Relaxed point defects in Hf2Ta2C3 (C2/m)

Each is one defect in a periodic cell, named by the atoms that it adds and removes. Nearby atoms may have rearranged, and its site needn't be the most stable one. Unless it was free, the lattice is the bulk crystal's, which may come from another functional.

One interstitial Cl atom (C30ClHf20Ta20), relaxed in r2SCAN with the lattice free:
71
Lattice="-4.1381 -8.0857 -5.385 4.1381 -8.0857 5.3849 -10.8187 0 -0.0041" pbc="T T T"
Hf -11 -8.091 -4.694
C -12.538 -9.726 -4.063
C -7.157 -8.081 -4.062
C -12.55 -6.471 -4.061
Ta -8.501 -9.703 -3.495
Ta -3.02 -8.127 -3.524
Ta -8.511 -6.471 -3.506
Cl -4.756 -6.471 -2.723
Ta -11.838 -12.926 -2.003
Ta -11.83 -9.703 -1.955
Ta -11.83 -3.239 -1.955
Ta -6.43 -11.318 -1.948
Ta -6.492 -8.127 -1.923
Ta -11.821 -6.471 -1.945
Ta -6.492 -4.815 -1.923
C -7.766 -12.933 -1.374
C -2.357 -11.317 -1.402
C -7.793 -9.726 -1.387
C -2.355 -8.081 -1.385
C -7.781 -6.471 -1.39
C -2.355 -4.86 -1.385
C -7.793 -3.215 -1.387
Hf -9.321 -14.556 -0.765
Hf -3.93 -12.929 -0.788
Hf -9.33 -11.322 -0.76
Hf -9.332 -8.091 -0.757
Hf -9.332 -4.85 -0.757
Hf -9.33 -1.619 -0.76
Hf -3.901 -9.708 -0.732
Hf -3.901 -3.233 -0.732
Hf -3.819 -6.471 -0.519
C -5.383 -14.556 -0.025
C -10.807 -12.944 -0.039
C -5.392 -11.318 -0.033
C -10.801 -9.709 -0.033
C -5.386 -8.083 -0.027
C -10.81 -6.471 -0.041
C -5.386 -4.859 -0.027
C -10.801 -3.232 -0.033
C -5.392 -1.623 -0.033
Hf -1.555 -14.556 0.457
Hf -6.862 -12.936 0.691
Hf -1.473 -11.319 0.67
Hf -6.863 -9.705 0.694
Hf -1.445 -8.098 0.726
Hf -6.872 -6.471 0.7
Hf -1.445 -4.843 0.726
Hf -6.863 -3.236 0.694
Hf -1.473 -1.623 0.67
C -3.019 -12.946 1.323
C -8.4 -11.301 1.322
C -3.017 -9.711 1.34
C -8.427 -8.095 1.308
C -8.427 -4.847 1.308
C -3.017 -3.231 1.34
C -2.969 -6.471 1.432
Ta 1.118 -12.9 1.861
Ta -4.363 -11.325 1.889
Ta 1.055 -9.709 1.886
Ta -4.356 -8.102 1.937
Ta 1.049 -6.471 1.862
Ta -4.356 -4.84 1.937
Ta 1.055 -3.232 1.886
Ta -2.291 -9.709 3.437
Ta -7.7 -8.102 3.382
Ta -2.285 -6.471 3.461
C 1.732 -6.471 3.891
C 1.781 -9.711 3.983
C -3.628 -8.095 4.011
Hf 0.208 -8.098 4.597
C -6.669 -8.083 5.346
